Relaxed structures from a DFT study of these cases:
- a 2-atom Fe cluster on bare TiN(111), ending in Ti
- a single Fe adatom on bare TiN(111), ending in Ti
- a 3-atom Fe cluster on bare TiN(111), ending in Ti
- a 4-atom Fe cluster on bare TiN(111), ending in Ti
- a 5-atom Fe cluster on bare TiN(111), ending in Ti
- a 6-atom Fe cluster on bare TiN(111), ending in Ti

They can include metastable forms and reference structures, such as a clean host or a free molecule. Learned potentials proposed many of the starting structures, and made any amorphous part.

A slab (Fe2N36O12Ti48, net moment 0.6 μB), relaxed in RPBE with the first 48 atoms held:
98
Lattice="10.3475 0 0 -5.1737 8.9612 0 0 0 26.7" pbc="T T F"
O 1.725 0 2
O 6.898 0 2
O -0.862 1.494 2
O 4.311 1.494 2
O 1.725 2.987 2
O 6.898 2.987 2
O -0.862 4.481 2
O 4.311 4.481 2
O -3.449 5.974 2
O 1.725 5.974 2
O -0.862 7.468 2
O 4.311 7.468 2
Ti 3.449 0 2.95
Ti 8.623 0 2.95
Ti 0.862 1.494 2.95
Ti 6.036 1.494 2.95
Ti -1.725 2.987 2.95
Ti 3.449 2.987 2.95
Ti 0.862 4.481 2.95
Ti 6.036 4.481 2.95
Ti -1.725 5.974 2.95
Ti 3.449 5.974 2.95
Ti -4.312 7.468 2.95
Ti 0.862 7.468 2.95
N 0 0 4.17
N 5.174 0 4.17
N 2.587 1.494 4.17
N 7.761 1.494 4.17
N 0 2.987 4.17
N 5.174 2.987 4.17
N -2.587 4.481 4.17
N 2.587 4.481 4.17
N 0 5.974 4.17
N 5.174 5.974 4.17
N -2.587 7.468 4.17
N 2.587 7.468 4.17
Ti 1.725 0 5.389
Ti 6.898 0 5.389
Ti -0.862 1.494 5.389
Ti 4.311 1.494 5.389
Ti 1.725 2.987 5.389
Ti 6.898 2.987 5.389
Ti -0.862 4.481 5.389
Ti 4.311 4.481 5.389
Ti -3.449 5.974 5.389
Ti 1.725 5.974 5.389
Ti -0.862 7.468 5.389
Ti 4.311 7.468 5.389
N 3.451 0.002 6.663
N 0.858 1.498 6.664
N 6.04 1.487 6.655
N 3.442 2.984 6.653
N 8.62 2.989 6.665
N 0.853 4.48 6.663
N 6.041 4.485 6.656
N -1.725 5.979 6.665
N 3.451 5.973 6.654
N -4.306 7.476 6.663
N 0.862 7.46 6.662
N 3.455 8.959 6.662
Ti 0.005 0.006 7.931
Ti 2.582 1.499 7.924
Ti 7.767 1.482 7.919
Ti -0.014 2.994 7.932
Ti 5.175 2.983 7.881
Ti -2.59 4.49 7.93
Ti 2.568 4.476 7.909
Ti -0.007 5.97 7.934
Ti 5.189 5.989 7.909
Ti -2.582 7.481 7.927
Ti 2.594 7.461 7.914
Ti 0.01 8.95 7.92
N 4.311 1.48 9.135
N 6.899 2.992 9.136
N 4.31 4.477 9.094
N 1.727 0.005 9.178
N -0.864 1.5 9.177
N 1.714 2.988 9.17
N -0.866 4.48 9.188
N -3.444 5.985 9.178
N 1.71 5.972 9.162
N -0.863 7.47 9.176
N 4.324 7.483 9.164
N 1.734 8.947 9.162
Ti 3.456 0.012 10.314
Ti 8.616 0.007 10.3
Ti 0.865 1.501 10.308
Ti 6.01 1.536 10.277
Ti 3.482 3.009 10.318
Ti 8.601 2.99 10.323
Ti 5.984 4.448 10.343
Ti 0.889 4.48 10.328
Ti 3.46 5.946 10.264
Ti -1.731 5.972 10.308
Ti 0.864 7.47 10.302
Ti 6.034 7.464 10.307
Fe 5.435 2.937 12.249
Fe 3.766 4.555 12.247

A slab (Fe3N36O12Ti48, net moment 4.5 μB), relaxed in PBEsol with the first 48 atoms held:
99
Lattice="10.3475 0 0 -5.1737 8.9612 0 0 0 26.7" pbc="T T F"
O 1.725 0 2
O 6.898 0 2
O -0.862 1.494 2
O 4.311 1.494 2
O 1.725 2.987 2
O 6.898 2.987 2
O -0.862 4.481 2
O 4.311 4.481 2
O -3.449 5.974 2
O 1.725 5.974 2
O -0.862 7.468 2
O 4.311 7.468 2
Ti 3.449 0 2.95
Ti 8.623 0 2.95
Ti 0.862 1.494 2.95
Ti 6.036 1.494 2.95
Ti -1.725 2.987 2.95
Ti 3.449 2.987 2.95
Ti 0.862 4.481 2.95
Ti 6.036 4.481 2.95
Ti -1.725 5.974 2.95
Ti 3.449 5.974 2.95
Ti -4.312 7.468 2.95
Ti 0.862 7.468 2.95
N 0 0 4.17
N 5.174 0 4.17
N 2.587 1.494 4.17
N 7.761 1.494 4.17
N 0 2.987 4.17
N 5.174 2.987 4.17
N -2.587 4.481 4.17
N 2.587 4.481 4.17
N 0 5.974 4.17
N 5.174 5.974 4.17
N -2.587 7.468 4.17
N 2.587 7.468 4.17
Ti 1.725 0 5.389
Ti 6.898 0 5.389
Ti -0.862 1.494 5.389
Ti 4.311 1.494 5.389
Ti 1.725 2.987 5.389
Ti 6.898 2.987 5.389
Ti -0.862 4.481 5.389
Ti 4.311 4.481 5.389
Ti -3.449 5.974 5.389
Ti 1.725 5.974 5.389
Ti -0.862 7.468 5.389
Ti 4.311 7.468 5.389
N 3.456 0.004 6.615
N 8.63 0 6.616
N 0.863 1.502 6.615
N 6.044 1.486 6.612
N 3.448 2.985 6.604
N 8.619 2.986 6.615
N 0.852 4.484 6.612
N 6.042 4.483 6.603
N -1.729 5.98 6.616
N 3.448 5.98 6.603
N -4.305 7.479 6.611
N 0.862 7.464 6.615
Ti 0.012 0.014 7.848
Ti 2.587 1.493 7.839
Ti 7.766 1.479 7.849
Ti -0.016 2.992 7.847
Ti 5.184 2.974 7.814
Ti -2.586 4.481 7.84
Ti 2.571 4.482 7.813
Ti -0.016 5.972 7.848
Ti 5.182 5.989 7.814
Ti -2.581 7.485 7.848
Ti 2.587 7.47 7.84
Ti 0.012 8.95 7.848
N 1.71 2.991 9.05
N 4.313 4.484 8.991
N 1.711 5.976 9.049
N 1.73 0.01 9.087
N -0.86 1.496 9.089
N 4.322 1.484 9.05
N 6.907 2.976 9.051
N -0.87 4.484 9.088
N -3.442 5.992 9.052
N -0.861 7.471 9.089
N 4.323 7.483 9.051
N 1.731 8.956 9.088
Ti 3.457 0.021 10.159
Ti 0.876 1.51 10.159
Ti 6.016 1.542 10.164
Ti 3.473 3.026 10.155
Ti 8.612 2.997 10.159
Ti 0.916 4.488 10.162
Ti 5.999 4.486 10.158
Ti 3.472 5.946 10.156
Ti -1.736 5.976 10.161
Ti 6.016 7.434 10.164
Ti 0.877 7.462 10.16
Ti 3.457 8.952 10.161
Fe 4.958 3.321 12.1
Fe 2.953 4.496 12.105
Fe 4.976 5.638 12.098

A slab (Fe3N36O12Ti48, net moment 3.7 μB), relaxed in PBEsol with the first 48 atoms held:
99
Lattice="10.3475 0 0 -5.1737 8.9612 0 0 0 26.7" pbc="T T F"
O 1.725 0 2
O 6.898 0 2
O -0.862 1.494 2
O 4.311 1.494 2
O 1.725 2.987 2
O 6.898 2.987 2
O -0.862 4.481 2
O 4.311 4.481 2
O -3.449 5.974 2
O 1.725 5.974 2
O -0.862 7.468 2
O 4.311 7.468 2
Ti 3.449 0 2.95
Ti 8.623 0 2.95
Ti 0.862 1.494 2.95
Ti 6.036 1.494 2.95
Ti -1.725 2.987 2.95
Ti 3.449 2.987 2.95
Ti 0.862 4.481 2.95
Ti 6.036 4.481 2.95
Ti -1.725 5.974 2.95
Ti 3.449 5.974 2.95
Ti -4.312 7.468 2.95
Ti 0.862 7.468 2.95
N 0 0 4.17
N 5.174 0 4.17
N 2.587 1.494 4.17
N 7.761 1.494 4.17
N 0 2.987 4.17
N 5.174 2.987 4.17
N -2.587 4.481 4.17
N 2.587 4.481 4.17
N 0 5.974 4.17
N 5.174 5.974 4.17
N -2.587 7.468 4.17
N 2.587 7.468 4.17
Ti 1.725 0 5.389
Ti 6.898 0 5.389
Ti -0.862 1.494 5.389
Ti 4.311 1.494 5.389
Ti 1.725 2.987 5.389
Ti 6.898 2.987 5.389
Ti -0.862 4.481 5.389
Ti 4.311 4.481 5.389
Ti -3.449 5.974 5.389
Ti 1.725 5.974 5.389
Ti -0.862 7.468 5.389
Ti 4.311 7.468 5.389
N 3.459 0.015 6.614
N 0.866 1.499 6.617
N 6.048 1.488 6.614
N 3.447 2.992 6.61
N 8.627 2.976 6.614
N 0.848 4.482 6.614
N 6.041 4.477 6.596
N -1.725 5.981 6.609
N 3.438 5.979 6.606
N -4.306 7.481 6.606
N 0.86 7.47 6.617
N 3.455 8.956 6.618
Ti 2.591 1.51 7.849
Ti 5.184 2.972 7.82
Ti -2.577 4.466 7.821
Ti 2.555 4.489 7.834
Ti -0.014 5.981 7.849
Ti 5.168 5.986 7.791
Ti -2.575 7.499 7.835
Ti 0.015 0.008 7.852
Ti 5.187 0.003 7.856
Ti 7.774 1.475 7.862
Ti -0.007 2.979 7.857
Ti 2.574 7.46 7.852
N 4.298 4.482 8.972
N -3.438 5.99 8.972
N 4.317 7.466 9.03
N 1.734 0.012 9.088
N 6.906 0 9.1
N 4.324 1.493 9.073
N 9.486 1.49 9.1
N 1.709 2.995 9.084
N 6.913 2.968 9.055
N -0.863 4.473 9.073
N 1.714 5.976 9.088
N -0.857 7.488 9.084
Ti 3.493 3.032 10.144
Ti 6.032 4.5 10.117
Ti -1.773 5.963 10.145
Ti 3.458 0.013 10.157
Ti 0.864 1.493 10.158
Ti 6.028 1.536 10.186
Ti -1.745 3.021 10.186
Ti 0.859 4.488 10.158
Ti 3.526 5.95 10.179
Ti 6.03 7.395 10.179
Ti 0.872 7.471 10.159
Ti 3.474 8.93 10.174
Fe 4.78 4.054 12.053
Fe 7.042 5.349 12.052
Fe 4.958 6.358 12.058

A slab (Fe3N36O12Ti48, net moment 3.4 μB), relaxed in PBEsol with the first 48 atoms held:
99
Lattice="10.3475 0 0 -5.1737 8.9612 0 0 0 26.7" pbc="T T F"
O 1.725 0 2
O 6.898 0 2
O -0.862 1.494 2
O 4.311 1.494 2
O 1.725 2.987 2
O 6.898 2.987 2
O -0.862 4.481 2
O 4.311 4.481 2
O -3.449 5.974 2
O 1.725 5.974 2
O -0.862 7.468 2
O 4.311 7.468 2
Ti 3.449 0 2.95
Ti 8.623 0 2.95
Ti 0.862 1.494 2.95
Ti 6.036 1.494 2.95
Ti -1.725 2.987 2.95
Ti 3.449 2.987 2.95
Ti 0.862 4.481 2.95
Ti 6.036 4.481 2.95
Ti -1.725 5.974 2.95
Ti 3.449 5.974 2.95
Ti -4.312 7.468 2.95
Ti 0.862 7.468 2.95
N 0 0 4.17
N 5.174 0 4.17
N 2.587 1.494 4.17
N 7.761 1.494 4.17
N 0 2.987 4.17
N 5.174 2.987 4.17
N -2.587 4.481 4.17
N 2.587 4.481 4.17
N 0 5.974 4.17
N 5.174 5.974 4.17
N -2.587 7.468 4.17
N 2.587 7.468 4.17
Ti 1.725 0 5.389
Ti 6.898 0 5.389
Ti -0.862 1.494 5.389
Ti 4.311 1.494 5.389
Ti 1.725 2.987 5.389
Ti 6.898 2.987 5.389
Ti -0.862 4.481 5.389
Ti 4.311 4.481 5.389
Ti -3.449 5.974 5.389
Ti 1.725 5.974 5.389
Ti -0.862 7.468 5.389
Ti 4.311 7.468 5.389
N 3.455 0.002 6.616
N 0.861 1.499 6.616
N 6.042 1.484 6.612
N 3.447 2.983 6.604
N 8.619 2.983 6.616
N 0.851 4.481 6.612
N 6.041 4.481 6.604
N -1.729 5.978 6.616
N 3.447 5.979 6.604
N -4.306 7.478 6.612
N 0.861 7.462 6.616
N 3.455 8.96 6.616
Ti 0.009 0.011 7.847
Ti 2.587 1.494 7.841
Ti 7.765 1.48 7.847
Ti -0.014 2.99 7.847
Ti 5.182 2.974 7.816
Ti -2.587 4.481 7.842
Ti 2.571 4.481 7.816
Ti -0.014 5.972 7.847
Ti 5.182 5.988 7.816
Ti -2.582 7.482 7.847
Ti 2.587 7.468 7.842
Ti 0.009 8.95 7.847
N 4.321 1.482 9.049
N 1.709 2.99 9.049
N 6.904 2.973 9.049
N 4.312 4.481 8.992
N -3.443 5.989 9.049
N 1.709 5.972 9.049
N 4.321 7.48 9.049
N 1.729 0.007 9.082
N -0.862 1.494 9.085
N -0.87 4.481 9.082
N -0.862 7.468 9.085
N 1.729 8.955 9.082
Ti 3.454 0.015 10.16
Ti 0.873 1.505 10.161
Ti 6.016 1.529 10.157
Ti 3.468 3.019 10.152
Ti 8.608 2.991 10.16
Ti 0.903 4.481 10.157
Ti 5.999 4.481 10.153
Ti 3.468 5.942 10.153
Ti -1.74 5.971 10.16
Ti 6.016 7.433 10.157
Ti 0.873 7.457 10.16
Ti 3.454 8.947 10.161
Fe 4.975 3.336 12.116
Fe 2.987 4.472 12.116
Fe 4.964 5.624 12.114

A slab (Fe3N36O12Ti48, net moment 2.9 μB), relaxed in r2SCAN+rVV10 with the first 48 atoms held:
99
Lattice="10.3475 0 0 -5.1737 8.9612 0 0 0 26.7" pbc="T T F"
O 1.725 0 2
O 6.898 0 2
O -0.862 1.494 2
O 4.311 1.494 2
O 1.725 2.987 2
O 6.898 2.987 2
O -0.862 4.481 2
O 4.311 4.481 2
O -3.449 5.974 2
O 1.725 5.974 2
O -0.862 7.468 2
O 4.311 7.468 2
Ti 3.449 0 2.95
Ti 8.623 0 2.95
Ti 0.862 1.494 2.95
Ti 6.036 1.494 2.95
Ti -1.725 2.987 2.95
Ti 3.449 2.987 2.95
Ti 0.862 4.481 2.95
Ti 6.036 4.481 2.95
Ti -1.725 5.974 2.95
Ti 3.449 5.974 2.95
Ti -4.312 7.468 2.95
Ti 0.862 7.468 2.95
N 0 0 4.17
N 5.174 0 4.17
N 2.587 1.494 4.17
N 7.761 1.494 4.17
N 0 2.987 4.17
N 5.174 2.987 4.17
N -2.587 4.481 4.17
N 2.587 4.481 4.17
N 0 5.974 4.17
N 5.174 5.974 4.17
N -2.587 7.468 4.17
N 2.587 7.468 4.17
Ti 1.725 0 5.389
Ti 6.898 0 5.389
Ti -0.862 1.494 5.389
Ti 4.311 1.494 5.389
Ti 1.725 2.987 5.389
Ti 6.898 2.987 5.389
Ti -0.862 4.481 5.389
Ti 4.311 4.481 5.389
Ti -3.449 5.974 5.389
Ti 1.725 5.974 5.389
Ti -0.862 7.468 5.389
Ti 4.311 7.468 5.389
N 3.454 0.002 6.63
N 8.628 -0.001 6.632
N 0.861 1.498 6.632
N 6.041 1.485 6.627
N 3.448 2.985 6.618
N 8.62 2.984 6.632
N 0.852 4.48 6.627
N 6.039 4.48 6.618
N -1.728 5.978 6.63
N 3.448 5.977 6.618
N -4.307 7.477 6.627
N 0.861 7.463 6.63
Ti 5.178 2.976 7.841
Ti 2.575 4.483 7.841
Ti 5.181 5.984 7.841
Ti 0.009 0.011 7.873
Ti 2.587 1.492 7.864
Ti 7.766 1.48 7.872
Ti -0.014 2.989 7.873
Ti -2.585 4.481 7.864
Ti -0.013 5.97 7.872
Ti -2.584 7.481 7.872
Ti 2.586 7.469 7.864
Ti 0.01 8.952 7.872
N 4.311 4.481 9.024
N 1.729 0.007 9.096
N -0.862 1.494 9.11
N 4.32 1.477 9.073
N 1.716 2.99 9.067
N 6.901 2.978 9.067
N -0.87 4.481 9.096
N -3.44 5.99 9.073
N 1.706 5.975 9.073
N -0.862 7.468 9.103
N 4.319 7.474 9.067
N 1.729 8.955 9.096
Ti 3.446 0.011 10.223
Ti 0.879 1.505 10.227
Ti 6.017 1.53 10.213
Ti 3.462 3.009 10.203
Ti 8.605 2.996 10.227
Ti 0.905 4.479 10.214
Ti 6.01 4.48 10.204
Ti -1.733 5.966 10.223
Ti 3.462 5.953 10.203
Ti 6.014 7.432 10.214
Ti 0.873 7.465 10.223
Ti 3.45 8.942 10.227
Fe 5.229 3.359 12.199
Fe 2.885 4.243 12.199
Fe 4.824 5.828 12.2

A slab (Fe3N36O12Ti48, net moment 2.9 μB), relaxed in RPBE with the first 48 atoms held:
99
Lattice="10.3475 0 0 -5.1737 8.9612 0 0 0 26.7" pbc="T T F"
O 1.725 0 2
O 6.898 0 2
O -0.862 1.494 2
O 4.311 1.494 2
O 1.725 2.987 2
O 6.898 2.987 2
O -0.862 4.481 2
O 4.311 4.481 2
O -3.449 5.974 2
O 1.725 5.974 2
O -0.862 7.468 2
O 4.311 7.468 2
Ti 3.449 0 2.95
Ti 8.623 0 2.95
Ti 0.862 1.494 2.95
Ti 6.036 1.494 2.95
Ti -1.725 2.987 2.95
Ti 3.449 2.987 2.95
Ti 0.862 4.481 2.95
Ti 6.036 4.481 2.95
Ti -1.725 5.974 2.95
Ti 3.449 5.974 2.95
Ti -4.312 7.468 2.95
Ti 0.862 7.468 2.95
N 0 0 4.17
N 5.174 0 4.17
N 2.587 1.494 4.17
N 7.761 1.494 4.17
N 0 2.987 4.17
N 5.174 2.987 4.17
N -2.587 4.481 4.17
N 2.587 4.481 4.17
N 0 5.974 4.17
N 5.174 5.974 4.17
N -2.587 7.468 4.17
N 2.587 7.468 4.17
Ti 1.725 0 5.389
Ti 6.898 0 5.389
Ti -0.862 1.494 5.389
Ti 4.311 1.494 5.389
Ti 1.725 2.987 5.389
Ti 6.898 2.987 5.389
Ti -0.862 4.481 5.389
Ti 4.311 4.481 5.389
Ti -3.449 5.974 5.389
Ti 1.725 5.974 5.389
Ti -0.862 7.468 5.389
Ti 4.311 7.468 5.389
N 3.453 0.001 6.663
N 8.627 -0.001 6.663
N 0.861 1.498 6.663
N 6.04 1.487 6.66
N 3.447 2.984 6.654
N 8.62 2.984 6.663
N 0.855 4.481 6.66
N 6.039 4.481 6.654
N -1.727 5.977 6.663
N 3.448 5.977 6.654
N -4.308 7.474 6.66
N 0.861 7.464 6.663
Ti 0.007 0.009 7.924
Ti 2.587 1.494 7.92
Ti 7.765 1.483 7.924
Ti -0.011 2.989 7.924
Ti 5.18 2.977 7.901
Ti -2.587 4.481 7.92
Ti 2.575 4.481 7.901
Ti -0.011 5.972 7.924
Ti 5.18 5.985 7.902
Ti -2.583 7.478 7.924
Ti 2.587 7.468 7.92
Ti 0.007 8.953 7.924
N 4.311 4.481 9.113
N 1.729 0.007 9.176
N -0.862 1.494 9.181
N 4.32 1.482 9.154
N 1.71 2.989 9.153
N 6.904 2.974 9.154
N -0.87 4.481 9.176
N -3.443 5.988 9.154
N 1.71 5.973 9.154
N -0.862 7.468 9.18
N 4.32 7.48 9.154
N 1.729 8.954 9.176
Ti 3.451 0.012 10.312
Ti 0.872 1.502 10.312
Ti 6.022 1.517 10.301
Ti 3.461 3.008 10.306
Ti 8.612 2.991 10.312
Ti 0.89 4.481 10.301
Ti 6.011 4.481 10.306
Ti -1.735 5.971 10.312
Ti 3.462 5.953 10.306
Ti 6.022 7.444 10.301
Ti 0.871 7.46 10.312
Ti 3.451 8.95 10.312
Fe 4.998 3.305 12.355
Fe 2.948 4.466 12.355
Fe 4.979 5.66 12.353

A slab (Fe4N36O12Ti48, net moment 7.1 μB), relaxed in PBEsol with the first 48 atoms held:
100
Lattice="10.3475 0 0 -5.1737 8.9612 0 0 0 26.7" pbc="T T F"
O 1.725 0 2
O 6.898 0 2
O -0.862 1.494 2
O 4.311 1.494 2
O 1.725 2.987 2
O 6.898 2.987 2
O -0.862 4.481 2
O 4.311 4.481 2
O -3.449 5.974 2
O 1.725 5.974 2
O -0.862 7.468 2
O 4.311 7.468 2
Ti 3.449 0 2.95
Ti 8.623 0 2.95
Ti 0.862 1.494 2.95
Ti 6.036 1.494 2.95
Ti -1.725 2.987 2.95
Ti 3.449 2.987 2.95
Ti 0.862 4.481 2.95
Ti 6.036 4.481 2.95
Ti -1.725 5.974 2.95
Ti 3.449 5.974 2.95
Ti -4.312 7.468 2.95
Ti 0.862 7.468 2.95
N 0 0 4.17
N 5.174 0 4.17
N 2.587 1.494 4.17
N 7.761 1.494 4.17
N 0 2.987 4.17
N 5.174 2.987 4.17
N -2.587 4.481 4.17
N 2.587 4.481 4.17
N 0 5.974 4.17
N 5.174 5.974 4.17
N -2.587 7.468 4.17
N 2.587 7.468 4.17
Ti 1.725 0 5.389
Ti 6.898 0 5.389
Ti -0.862 1.494 5.389
Ti 4.311 1.494 5.389
Ti 1.725 2.987 5.389
Ti 6.898 2.987 5.389
Ti -0.862 4.481 5.389
Ti 4.311 4.481 5.389
Ti -3.449 5.974 5.389
Ti 1.725 5.974 5.389
Ti -0.862 7.468 5.389
Ti 4.311 7.468 5.389
N 3.453 0.011 6.605
N 8.618 0.004 6.619
N 0.866 1.485 6.618
N 6.046 1.511 6.615
N -1.716 2.984 6.612
N 3.455 2.985 6.619
N 0.868 4.469 6.612
N 6.029 4.487 6.612
N -1.723 5.976 6.597
N 3.439 5.973 6.618
N 0.87 7.477 6.605
N 6.023 7.467 6.612
Ti 5.189 0.027 7.828
Ti 0.012 2.965 7.846
Ti 2.585 4.461 7.85
Ti 7.756 4.472 7.809
Ti 0.02 5.968 7.797
Ti 5.148 5.974 7.846
Ti -2.602 7.482 7.797
Ti 2.592 1.493 7.85
Ti 7.772 1.506 7.859
Ti 5.179 3.003 7.858
Ti 2.583 7.472 7.851
Ti 5.158 8.95 7.85
N -0.852 4.471 9.018
N 6.885 5.979 9.017
N -0.849 7.49 8.974
N 6.905 0.017 9.07
N -0.859 1.49 9.1
N 4.323 1.508 9.07
N 1.73 2.977 9.093
N 6.902 2.993 9.079
N 4.306 4.482 9.1
N 1.73 5.962 9.057
N 4.3 7.467 9.094
N -3.463 8.96 9.057
Ti -1.716 5.989 10.1
Ti 8.617 0.003 10.165
Ti 0.868 1.485 10.16
Ti 6.022 1.469 10.189
Ti 3.455 2.984 10.164
Ti -1.736 3.062 10.189
Ti 0.83 4.526 10.168
Ti 6.106 4.508 10.187
Ti 3.439 5.975 10.159
Ti -4.256 7.461 10.169
Ti 0.806 7.474 10.171
Ti -1.691 8.916 10.171
Fe -2.375 4.871 12.047
Fe -0.406 8.255 12.054
Fe -0.25 5.985 12.177
Fe -2.454 7.269 12.178

A slab (Fe4N36O12Ti48, net moment 6.4 μB), relaxed in PBEsol with the first 48 atoms held:
100
Lattice="10.3475 0 0 -5.1737 8.9612 0 0 0 26.7" pbc="T T F"
O 1.725 0 2
O 6.898 0 2
O -0.862 1.494 2
O 4.311 1.494 2
O 1.725 2.987 2
O 6.898 2.987 2
O -0.862 4.481 2
O 4.311 4.481 2
O -3.449 5.974 2
O 1.725 5.974 2
O -0.862 7.468 2
O 4.311 7.468 2
Ti 3.449 0 2.95
Ti 8.623 0 2.95
Ti 0.862 1.494 2.95
Ti 6.036 1.494 2.95
Ti -1.725 2.987 2.95
Ti 3.449 2.987 2.95
Ti 0.862 4.481 2.95
Ti 6.036 4.481 2.95
Ti -1.725 5.974 2.95
Ti 3.449 5.974 2.95
Ti -4.312 7.468 2.95
Ti 0.862 7.468 2.95
N 0 0 4.17
N 5.174 0 4.17
N 2.587 1.494 4.17
N 7.761 1.494 4.17
N 0 2.987 4.17
N 5.174 2.987 4.17
N -2.587 4.481 4.17
N 2.587 4.481 4.17
N 0 5.974 4.17
N 5.174 5.974 4.17
N -2.587 7.468 4.17
N 2.587 7.468 4.17
Ti 1.725 0 5.389
Ti 6.898 0 5.389
Ti -0.862 1.494 5.389
Ti 4.311 1.494 5.389
Ti 1.725 2.987 5.389
Ti 6.898 2.987 5.389
Ti -0.862 4.481 5.389
Ti 4.311 4.481 5.389
Ti -3.449 5.974 5.389
Ti 1.725 5.974 5.389
Ti -0.862 7.468 5.389
Ti 4.311 7.468 5.389
N 0.854 1.498 6.612
N 6.041 1.481 6.61
N 3.45 2.989 6.596
N 8.612 2.985 6.617
N 0.848 4.479 6.61
N 6.044 4.49 6.604
N -1.73 5.977 6.619
N 3.453 5.986 6.604
N -4.302 7.484 6.617
N 0.866 7.458 6.617
N -1.717 8.956 6.612
N 3.454 8.958 6.619
Ti 2.583 1.487 7.807
Ti 7.758 1.474 7.848
Ti -0.026 2.986 7.843
Ti 5.194 2.982 7.795
Ti 2.572 4.496 7.795
Ti 7.756 4.484 7.85
Ti -0.016 5.962 7.849
Ti 5.189 6 7.828
Ti 2.592 7.466 7.85
Ti 0.011 8.938 7.844
Ti 0.004 0.015 7.858
Ti -2.575 7.479 7.859
N 4.319 1.486 9.014
N 1.714 2.99 9.013
N 4.323 4.501 8.969
N 1.728 0.005 9.075
N 9.48 1.495 9.096
N 6.904 2.975 9.054
N -0.875 4.479 9.088
N -3.443 5.988 9.069
N 1.711 5.973 9.053
N -0.859 7.464 9.096
N 4.32 7.48 9.069
N 1.729 8.949 9.088
Ti 3.462 3.009 10.101
Ti 3.436 0.075 10.186
Ti 0.933 1.52 10.184
Ti 6.001 1.538 10.161
Ti 8.614 2.986 10.154
Ti 0.919 4.471 10.163
Ti 5.979 4.481 10.17
Ti 3.478 5.926 10.169
Ti -1.73 5.976 10.159
Ti 6.021 7.442 10.187
Ti 0.866 7.459 10.155
Ti 3.453 8.957 10.159
Fe 2.761 1.823 12.046
Fe 4.716 5.178 12.039
Fe 4.894 2.903 12.153
Fe 2.652 4.213 12.155

A slab (Fe4N36O12Ti48, net moment 6.4 μB), relaxed in PBEsol with the first 48 atoms held:
100
Lattice="10.3475 0 0 -5.1737 8.9612 0 0 0 26.7" pbc="T T F"
O 1.725 0 2
O 6.898 0 2
O -0.862 1.494 2
O 4.311 1.494 2
O 1.725 2.987 2
O 6.898 2.987 2
O -0.862 4.481 2
O 4.311 4.481 2
O -3.449 5.974 2
O 1.725 5.974 2
O -0.862 7.468 2
O 4.311 7.468 2
Ti 3.449 0 2.95
Ti 8.623 0 2.95
Ti 0.862 1.494 2.95
Ti 6.036 1.494 2.95
Ti -1.725 2.987 2.95
Ti 3.449 2.987 2.95
Ti 0.862 4.481 2.95
Ti 6.036 4.481 2.95
Ti -1.725 5.974 2.95
Ti 3.449 5.974 2.95
Ti -4.312 7.468 2.95
Ti 0.862 7.468 2.95
N 0 0 4.17
N 5.174 0 4.17
N 2.587 1.494 4.17
N 7.761 1.494 4.17
N 0 2.987 4.17
N 5.174 2.987 4.17
N -2.587 4.481 4.17
N 2.587 4.481 4.17
N 0 5.974 4.17
N 5.174 5.974 4.17
N -2.587 7.468 4.17
N 2.587 7.468 4.17
Ti 1.725 0 5.389
Ti 6.898 0 5.389
Ti -0.862 1.494 5.389
Ti 4.311 1.494 5.389
Ti 1.725 2.987 5.389
Ti 6.898 2.987 5.389
Ti -0.862 4.481 5.389
Ti 4.311 4.481 5.389
Ti -3.449 5.974 5.389
Ti 1.725 5.974 5.389
Ti -0.862 7.468 5.389
Ti 4.311 7.468 5.389
N 3.453 0.011 6.605
N 8.617 0.003 6.619
N 0.865 1.483 6.618
N 6.045 1.51 6.616
N -1.717 2.982 6.613
N 3.454 2.983 6.619
N 0.867 4.468 6.611
N 6.027 4.485 6.613
N -1.724 5.975 6.596
N 3.438 5.972 6.617
N 0.87 7.477 6.605
N 6.022 7.466 6.611
Ti 5.188 0.026 7.828
Ti 0.011 2.965 7.845
Ti 7.757 4.474 7.809
Ti 0.021 5.969 7.794
Ti 5.149 5.973 7.844
Ti -2.602 7.484 7.794
Ti 2.593 1.492 7.85
Ti 7.772 1.505 7.859
Ti 5.178 3.003 7.858
Ti 2.585 4.461 7.85
Ti 2.582 7.472 7.85
Ti 5.158 8.95 7.851
N -0.856 4.472 9.015
N 6.887 5.975 9.013
N -0.852 7.487 8.968
N 6.905 0.013 9.07
N -0.859 1.49 9.096
N 4.32 1.505 9.069
N 1.729 2.974 9.088
N 6.901 2.991 9.075
N 4.306 4.481 9.095
N 1.731 5.962 9.054
N 4.298 7.465 9.088
N -3.463 8.96 9.053
Ti -1.713 5.997 10.103
Ti 0.865 1.483 10.155
Ti 6.019 1.464 10.187
Ti 3.452 2.981 10.16
Ti -1.737 3.056 10.186
Ti 0.823 4.525 10.164
Ti 6.1 4.503 10.182
Ti 3.439 5.971 10.155
Ti -4.252 7.455 10.166
Ti 0.803 7.466 10.171
Ti -1.696 8.909 10.17
Ti 3.443 8.96 10.161
Fe -0.468 8.148 12.036
Fe -2.418 4.82 12.057
Fe -0.281 5.872 12.154
Fe -2.539 7.199 12.156
